Relaxed crystal structures

YCuS2 (Pnma), relaxed in r2SCAN+rVV10:
{"group": "Pnma", "cell": {"a": 13.379, "b": 3.929, "c": 6.228}, "sites": [["Y", "4c", 0.1342, 0.25, 0.0012], ["Cu", "4c", 0.9571, 0.25, 0.3771], ["S", "4c", 0.7974, 0.25, 0.2452], ["S", "4c", 0.9603, 0.25, 0.753]]}

YSF (P63/mmc), relaxed in r2SCAN+rVV10:
{"group": "P6_3/mmc", "cell": {"a": 4.027, "c": 16.724}, "sites": [["Y", "2a", 0, 0, 0], ["Y", "2c", "1/3", "2/3", 0.25], ["S", "4f", "1/3", "2/3", 0.0863], ["F", "2b", 0, 0, 0.25], ["F", "2d", "1/3", "2/3", 0.75]]}

LaYS2F2 (P63mc), relaxed in r2SCAN+rVV10:
{"group": "P6_3mc", "cell": {"a": 4.135, "c": 17.229}, "sites": [["Y", "2a", 0, 0, 0], ["La", "2b", "1/3", "2/3", 0.2505], ["S", "2b", "1/3", "2/3", 0.0818], ["S", "2b", "1/3", "2/3", 0.4196], ["F", "2a", 0, 0, 0.2782], ["F", "2b", "1/3", "2/3", 0.7242]]}

LaYSe2F2 (R-3m), relaxed in r2SCAN+rVV10:
{"group": "R-3m", "cell": {"a": 4.194, "c": 27.311}, "sites": [["La", "3a", 0, 0, 0], ["Y", "3b", 0, 0, 0.5], ["Se", "6c", 0, 0, 0.1107], ["F", "6c", 0, 0, 0.3477]]}

LuYS3 (Pnma), relaxed in r2SCAN+rVV10:
{"group": "Pnma", "cell": {"a": 7.106, "b": 9.759, "c": 6.473}, "sites": [["Y", "4c", 0.0982, 0.25, 0.9592], ["Lu", "4b", 0, 0, 0.5], ["S", "4c", 0.4406, 0.25, 0.1545], ["S", "8d", 0.3164, 0.0776, 0.6739]]}
